Relaxed crystal structures

CeAu4In2 (I4/mmm), relaxed in PBE:
{"group": "I4/mmm", "cell": {"a": 7.217, "c": 5.776}, "sites": [["Ce", "2a", 0, 0, 0], ["In", "4d", 0, 0.5, 0.25], ["Au", "8h", 0.3042, 0.3042, 0]]}
